Relaxed surfaces of ZrBeB (P-6m2)

Miller indices refer to the conventional cell with roughly a = 3.4 Å, c = 3.5 Å. A slab's termination, or an adsorbate's site, needn't be the most stable one. Unless it was free, the lattice is the bulk crystal's, which may come from another functional.

A (0001) slab (3 B, 3 Be and 3 Zr atoms), relaxed in RPBE with the first 5 atoms held:
9
Lattice="3.4336 0 0 -1.7168 2.9736 0 0 0 23.7657" pbc="T T F"
Be 0 1.982 6.309
B 1.717 0.991 6.642
Zr 0 0 7.952
B 1.717 0.991 9.756
Be 0 1.982 9.756
Zr 0 0 11.443
Be 0 1.982 13.231
B 1.717 0.991 13.297
Zr 0 0 14.872

A (0001) slab with O added as an adsorbate (12 B, 12 Be, 1 O and 12 Zr atoms), relaxed in RPBE with the first 20 atoms held:
37
Lattice="6.8673 0 0 -3.4336 5.9473 0 0 0 23.7657" pbc="T T F"
Be 0 1.982 6.309
Be 3.434 1.982 6.309
Be -1.717 4.956 6.309
Be 1.717 4.956 6.309
B 1.717 0.991 6.642
B 5.15 0.991 6.642
B 0 3.965 6.642
B 3.434 3.965 6.642
Zr 0 0 7.952
Zr 3.434 0 7.952
Zr -1.717 2.974 7.952
Zr 1.717 2.974 7.952
B 1.717 0.991 9.756
B 5.15 0.991 9.756
Be 0 1.982 9.756
Be 3.434 1.982 9.756
B 0 3.965 9.756
B 3.434 3.965 9.756
Be -1.717 4.956 9.756
Be 1.717 4.956 9.756
Zr 3.434 0 11.444
Zr 1.733 2.983 11.439
Zr 5.135 2.983 11.439
Zr 3.434 5.929 11.439
Be 0 1.982 13.073
Be 3.434 2.006 13.244
Be -1.737 4.944 13.244
Be 1.737 4.944 13.244
B 1.705 0.998 13.303
B 5.162 0.998 13.303
B 0 3.951 13.303
B 3.434 3.965 13.288
Zr 3.434 0 14.817
Zr 0 0.11 14.921
Zr -1.621 2.919 14.921
Zr 1.621 2.919 14.921
O 0 1.982 15.951

A (0001) slab with O added as an adsorbate (12 B, 12 Be, 1 O and 12 Zr atoms), relaxed in RPBE with the first 20 atoms held:
37
Lattice="6.8673 0 0 -3.4336 5.9473 0 0 0 23.7657" pbc="T T F"
Be 0 1.982 6.309
Be 3.434 1.982 6.309
Be -1.717 4.956 6.309
Be 1.717 4.956 6.309
B 1.717 0.991 6.642
B 5.15 0.991 6.642
B 0 3.965 6.642
B 3.434 3.965 6.642
Zr 0 0 7.952
Zr 3.434 0 7.952
Zr -1.717 2.974 7.952
Zr 1.717 2.974 7.952
B 1.717 0.991 9.756
B 5.15 0.991 9.756
Be 0 1.982 9.756
Be 3.434 1.982 9.756
B 0 3.965 9.756
B 3.434 3.965 9.756
Be -1.717 4.956 9.756
Be 1.717 4.956 9.756
Zr 3.434 0 11.436
Zr 0 0.008 11.453
Zr -1.71 2.97 11.453
Zr 1.71 2.97 11.452
B 3.433 3.964 13.133
Be 3.433 1.998 13.219
Be -1.731 4.948 13.219
Be 1.73 4.948 13.219
B 1.711 0.993 13.309
B 5.155 0.994 13.308
Be 0 1.982 13.294
B -0.001 3.959 13.309
Zr 3.433 0 14.781
Zr 1.835 3.042 14.949
Zr 5.029 3.043 14.948
Zr 3.433 5.808 14.948
O 3.432 3.964 16.03
